Relaxed structures: Fm-3m BaSe(100) on P4mm BaTiO3(100)

4 cells of BaSe(100) on 5 of BaTiO3(100), with [01-1] along [02-1]; the film is strained by −3.4% and −4.9% in the plane and +1.4% along its normal. The learned potential PET-MAD placed the film on the substrate, for up to three pairs of terminations. DFT then relaxed up to 6 Å on each side of the interface, with the rest of the substrate held and the rest of the film rigid, and the same atoms of each slab alone.

The interface (49 Ba, 75 O, 24 Se and 25 Ti atoms), relaxed in r2SCAN+rVV10:
173
Lattice="-7.9523 4.0379 0 -3.9762 -8.0758 0 0 0 51.2" pbc="T T F"
Ba -3.967 -8.055 6.934
O -5.971 -6.108 6.888
Ba -7.943 -4.018 6.934
Ba -3.967 -4.018 6.934
O -9.947 -2.07 6.888
O -5.971 -2.07 6.888
O -1.995 -2.07 6.888
Ba -7.943 0.02 6.934
Ba -3.966 0.02 6.934
O -5.971 1.968 6.888
O -3.985 -6.096 8.799
Ti -5.949 -6.001 8.781
O -9.943 -4.107 8.791
O -5.966 -4.107 8.791
O -7.961 -2.058 8.799
O -3.985 -2.058 8.799
Ti -9.925 -1.964 8.781
Ti -5.949 -1.964 8.781
Ti -1.972 -1.964 8.781
O -9.943 -0.069 8.791
O -5.966 -0.069 8.791
O -1.99 -0.069 8.791
O -7.961 1.98 8.799
O -3.985 1.98 8.799
Ti -5.949 2.074 8.781
Ba -3.973 -8.062 10.839
O -5.966 -6.103 10.829
Ba -7.949 -4.024 10.839
Ba -3.973 -4.024 10.839
O -9.943 -2.065 10.829
O -5.966 -2.065 10.829
O -1.99 -2.065 10.829
Ba -7.949 0.014 10.839
Ba -3.973 0.014 10.839
O -5.966 1.973 10.829
O -3.976 -6.101 12.799
Ti -5.964 -5.989 12.799
O -9.94 -4.123 12.799
O -5.964 -4.123 12.799
O -7.952 -2.064 12.799
O -3.976 -2.063 12.799
Ti -9.94 -1.951 12.799
Ti -5.964 -1.951 12.799
Ti -1.988 -1.951 12.799
O -9.94 -0.085 12.799
O -5.964 -0.085 12.799
O -1.988 -0.085 12.799
O -7.952 1.974 12.799
O -3.976 1.974 12.799
Ti -5.964 2.087 12.799
Ba -3.976 -8.063 14.787
O -5.964 -6.101 14.787
Ba -7.952 -4.025 14.787
Ba -3.976 -4.025 14.787
O -9.94 -2.064 14.787
O -5.964 -2.063 14.787
O -1.988 -2.063 14.787
Ba -7.952 0.013 14.787
Ba -3.976 0.013 14.787
O -5.964 1.974 14.787
O -3.976 -6.101 16.775
Ti -5.964 -5.989 16.775
O -9.94 -4.123 16.775
O -5.964 -4.123 16.775
O -7.952 -2.064 16.775
O -3.976 -2.063 16.775
Ti -9.94 -1.951 16.775
Ti -5.964 -1.951 16.775
Ti -1.988 -1.951 16.775
O -9.94 -0.085 16.775
O -5.964 -0.085 16.775
O -1.988 -0.085 16.775
O -7.952 1.974 16.775
O -3.976 1.974 16.775
Ti -5.964 2.087 16.775
Ba -3.976 -8.063 18.763
O -5.964 -6.101 18.763
Ba -7.952 -4.025 18.763
Ba -3.976 -4.025 18.763
O -9.94 -2.064 18.763
O -5.964 -2.063 18.763
O -1.988 -2.063 18.763
Ba -7.952 0.013 18.763
Ba -3.976 0.013 18.763
O -5.964 1.974 18.763
Ti -6.036 -5.949 20.723
O -9.936 -4.119 20.718
O -7.915 1.954 20.745
O -3.935 1.977 20.721
Ti -6.027 2.108 20.686
O -3.951 -6.106 20.758
O -5.948 -4.124 20.761
O -7.903 -2.065 20.788
O -3.923 -2.08 20.758
Ti -10.022 -1.963 20.779
Ti -2.035 -1.971 20.758
Ti -6.018 -1.922 20.759
O -9.925 -0.106 20.775
O -5.938 -0.09 20.753
O -1.967 -0.12 20.757
O -5.922 2.024 22.629
O -5.998 -6.104 22.729
Ba -3.921 -0.013 22.743
Ba -0.077 -0.03 22.75
Ba -3.949 -4.009 22.82
Ba -7.952 -3.91 22.848
O -9.974 -2.131 22.776
O -1.953 -2.083 22.813
O -5.878 -2.041 22.767
Ba -8.066 -0.08 22.893
Ti -5.989 2.046 24.423
O -5.869 0.034 24.534
Ti -6.119 -5.891 24.591
O -4.13 -6.189 24.662
O -9.911 -4.179 24.716
O -5.864 -4.144 24.707
Ti -5.878 -1.777 24.694
O -7.834 1.936 24.65
O -3.98 1.97 24.661
Ti -10.307 -2.167 24.794
Ti -1.951 -1.914 24.827
O -3.817 -2.182 24.862
O -9.985 -0.42 24.925
O -1.983 -0.138 24.923
O -7.614 -2.047 24.96
Ba -4.168 -3.809 27.104
Se -1.286 -2.578 27.462
Se -11.031 -2.717 27.559
Ba -8.133 -1.648 27.571
Se -5.199 -0.805 27.579
Ba -6.136 2.355 27.637
Se -7.109 -4.766 27.728
Ba -2.241 0.345 27.708
Ba -7.144 -4.709 30.94
Se -4.168 -3.738 30.902
Ba -11.136 -2.691 30.908
Se -8.165 -1.682 30.928
Ba -5.173 -0.741 30.899
Ba -9.184 1.322 30.892
Se -6.181 2.322 30.852
Se -2.191 0.313 30.96
Se -7.167 -4.735 34.254
Ba -4.184 -3.725 34.254
Se -11.143 -2.716 34.254
Ba -8.161 -1.706 34.254
Se -5.179 -0.697 34.254
Ba -2.196 0.313 34.254
Se -9.155 1.322 34.254
Ba -6.173 2.331 34.254
Ba -7.167 -4.735 37.605
Se -4.184 -3.725 37.605
Ba -11.143 -2.716 37.605
Se -8.161 -1.706 37.605
Ba -5.179 -0.697 37.605
Se -2.196 0.313 37.605
Ba -9.155 1.322 37.605
Se -6.173 2.331 37.605
Se -7.162 -4.73 40.963
Ba -4.182 -3.722 40.961
Se -11.138 -2.711 40.963
Ba -8.159 -1.703 40.961
Se -5.174 -0.692 40.963
Ba -2.194 0.316 40.961
Se -9.15 1.327 40.963
Ba -6.17 2.335 40.961
Ba -7.163 -4.733 44.253
Se -4.179 -3.723 44.267
Ba -11.139 -2.714 44.253
Se -8.156 -1.704 44.267
Ba -5.175 -0.695 44.253
Se -2.191 0.315 44.267
Ba -9.151 1.324 44.253
Se -6.168 2.334 44.267

The strained slab of Fm-3m BaSe(100) alone (24 Ba and 24 Se atoms), relaxed in r2SCAN+rVV10:
48
Lattice="-7.9523 4.0379 0 -3.9762 -8.0758 0 0 0 30.24" pbc="T T F"
Se -7.187 -4.72 6.784
Ba -4.206 -3.712 6.799
Se -11.163 -2.701 6.784
Ba -8.182 -1.693 6.799
Se -5.199 -0.682 6.784
Ba -2.218 0.326 6.799
Se -9.175 1.337 6.784
Ba -6.194 2.345 6.799
Ba -7.191 -4.72 10.086
Se -4.208 -3.71 10.086
Ba -11.167 -2.701 10.086
Se -8.184 -1.691 10.086
Ba -5.203 -0.682 10.086
Se -2.22 0.328 10.086
Ba -9.179 1.336 10.086
Se -6.196 2.347 10.086
Se -7.192 -4.723 13.443
Ba -4.21 -3.713 13.443
Se -11.168 -2.704 13.443
Ba -8.186 -1.695 13.443
Se -5.204 -0.685 13.443
Ba -2.222 0.324 13.443
Se -9.18 1.334 13.443
Ba -6.198 2.343 13.443
Ba -7.192 -4.723 16.794
Se -4.21 -3.713 16.794
Ba -11.168 -2.704 16.794
Se -8.186 -1.695 16.794
Ba -5.204 -0.685 16.794
Se -2.222 0.324 16.794
Ba -9.18 1.334 16.794
Se -6.198 2.343 16.794
Ba -4.208 -3.71 20.15
Ba -8.184 -1.691 20.15
Ba -2.22 0.328 20.15
Ba -6.196 2.347 20.15
Se -7.187 -4.718 20.151
Se -11.164 -2.699 20.151
Se -5.199 -0.68 20.151
Se -9.175 1.339 20.151
Ba -7.188 -4.721 23.442
Ba -11.165 -2.702 23.442
Ba -5.2 -0.683 23.442
Ba -9.176 1.336 23.442
Se -4.205 -3.711 23.456
Se -8.181 -1.692 23.456
Se -2.217 0.327 23.456
Se -6.193 2.346 23.456

The interface (49 Ba, 75 O, 24 Se and 25 Ti atoms), relaxed in r2SCAN+rVV10:
173
Lattice="-7.9523 4.0379 0 -3.9762 -8.0758 0 0 0 51.2" pbc="T T F"
O -3.88 -6.147 6.647
O -7.856 -2.109 6.647
O -3.88 -2.109 6.647
O -7.856 1.929 6.647
O -3.88 1.929 6.647
O -9.894 -4.188 6.669
O -5.917 -4.189 6.669
O -9.893 -0.151 6.669
O -5.917 -0.151 6.669
O -1.941 -0.151 6.669
Ti -6.04 -5.98 6.779
Ti -10.016 -1.942 6.779
Ti -6.04 -1.942 6.779
Ti -2.064 -1.942 6.779
Ti -6.04 2.096 6.779
Ba -7.971 -4.029 8.579
Ba -3.995 -4.029 8.579
Ba -7.971 0.009 8.579
Ba -3.995 0.009 8.579
Ba -0.019 0.009 8.579
O -5.942 -6.109 8.659
O -9.918 -2.072 8.659
O -5.942 -2.072 8.659
O -1.966 -2.072 8.659
O -5.942 1.966 8.659
O -3.928 -6.114 10.647
O -9.921 -4.141 10.649
O -5.945 -4.141 10.649
O -7.904 -2.076 10.647
O -3.928 -2.076 10.647
O -9.921 -0.103 10.649
O -5.945 -0.103 10.649
O -1.969 -0.103 10.649
O -7.904 1.962 10.647
O -3.928 1.962 10.647
Ti -6.033 -5.975 10.664
Ti -10.009 -1.937 10.664
Ti -6.033 -1.937 10.664
Ti -2.057 -1.937 10.664
Ti -6.033 2.101 10.664
Ba -3.976 -8.063 12.632
O -5.964 -6.101 12.632
Ba -7.952 -4.025 12.632
Ba -3.976 -4.025 12.632
O -9.94 -2.064 12.632
O -5.964 -2.063 12.632
O -1.988 -2.063 12.632
Ba -7.952 0.013 12.632
Ba -3.976 0.013 12.632
O -5.964 1.974 12.632
O -3.976 -6.101 14.62
Ti -5.964 -5.989 14.62
O -9.94 -4.123 14.62
O -5.964 -4.123 14.62
O -7.952 -2.064 14.62
O -3.976 -2.063 14.62
Ti -9.94 -1.951 14.62
Ti -5.964 -1.951 14.62
Ti -1.988 -1.951 14.62
O -9.94 -0.085 14.62
O -5.964 -0.085 14.62
O -1.988 -0.085 14.62
O -7.952 1.974 14.62
O -3.976 1.974 14.62
Ti -5.964 2.087 14.62
Ba -3.976 -8.063 16.608
O -5.964 -6.101 16.608
Ba -7.952 -4.025 16.608
Ba -3.976 -4.025 16.608
O -9.94 -2.064 16.608
O -5.964 -2.063 16.608
O -1.988 -2.063 16.608
Ba -7.952 0.013 16.608
Ba -3.976 0.013 16.608
O -5.964 1.974 16.608
O -3.976 -6.101 18.596
Ti -5.964 -5.989 18.596
O -9.94 -4.123 18.596
O -5.964 -4.123 18.596
O -7.952 -2.064 18.596
O -3.976 -2.063 18.596
Ti -9.94 -1.951 18.596
Ti -5.964 -1.951 18.596
Ti -1.988 -1.951 18.596
O -9.94 -0.085 18.596
O -5.964 -0.085 18.596
O -1.988 -0.085 18.596
O -7.952 1.974 18.596
O -3.976 1.974 18.596
Ti -5.964 2.087 18.596
Ba -3.977 -8.057 20.56
O -5.971 -6.108 20.555
Ba -7.947 -4.029 20.562
Ba -3.977 -4.021 20.558
O -9.938 -2.072 20.563
O -5.96 -2.06 20.556
O -1.976 -2.061 20.576
Ba -7.967 0.006 20.559
Ba -3.975 0 20.561
O -5.968 1.976 20.623
O -7.957 -2.056 22.539
O -3.952 -6.09 22.57
Ti -5.947 -6.022 22.614
O -9.935 -4.148 22.641
O -5.961 -4.113 22.577
Ti -9.943 -1.952 22.62
Ti -6.015 -1.968 22.61
O -3.969 -2.049 22.601
Ti -1.994 -1.932 22.624
O -9.945 -0.051 22.613
O -5.971 -0.055 22.612
O -1.981 -0.056 22.558
O -7.936 1.977 22.633
Ti -5.982 2.041 22.587
O -3.992 1.968 22.633
Ba -3.997 -3.954 24.441
O -5.905 -6.13 24.463
Ba -7.937 -4.113 24.461
Ba -11.864 -3.99 24.493
O -9.89 -2.059 24.489
O -6.035 -2.104 24.462
O -2.002 -1.969 24.53
Ba -8.024 0.009 24.493
Ba -3.998 -0.014 24.463
O -5.973 1.912 24.719
Ba -6.003 1.525 27.439
Se -7.019 -5.597 27.841
Se -4.983 -1.58 27.824
Ba -2.03 -0.63 27.841
Se -10.993 -3.593 27.903
Se -8.985 0.411 27.892
Ba -7.984 -2.555 27.962
Ba -4.034 -4.644 28.121
Ba -7.037 -5.646 31.181
Ba -10.975 -3.644 31.211
Se -7.994 -2.598 31.198
Ba -5.018 -1.551 31.178
Se -2.032 -0.582 31.162
Ba -8.966 0.443 31.207
Se -6.013 1.44 31.187
Se -4.027 -4.618 31.268
Se -7.006 -5.632 34.549
Ba -4.024 -4.623 34.549
Se -10.982 -3.613 34.549
Ba -8 -2.604 34.549
Se -5.018 -1.594 34.549
Ba -2.036 -0.585 34.549
Se -8.994 0.424 34.549
Ba -6.012 1.434 34.549
Ba -7.006 -5.632 37.899
Se -4.024 -4.623 37.899
Ba -10.982 -3.613 37.899
Se -8 -2.604 37.899
Ba -5.018 -1.594 37.899
Se -2.036 -0.585 37.899
Ba -8.994 0.424 37.899
Se -6.012 1.434 37.899
Se -7.002 -5.627 41.257
Ba -4.022 -4.619 41.256
Se -10.978 -3.608 41.257
Ba -7.998 -2.6 41.256
Se -5.014 -1.589 41.257
Ba -2.034 -0.581 41.256
Se -8.99 0.43 41.257
Ba -6.01 1.437 41.256
Ba -7.003 -5.63 44.548
Ba -10.979 -3.612 44.548
Ba -5.015 -1.593 44.548
Ba -8.991 0.426 44.548
Se -4.019 -4.62 44.562
Se -7.995 -2.601 44.562
Se -2.031 -0.582 44.562
Se -6.007 1.437 44.562
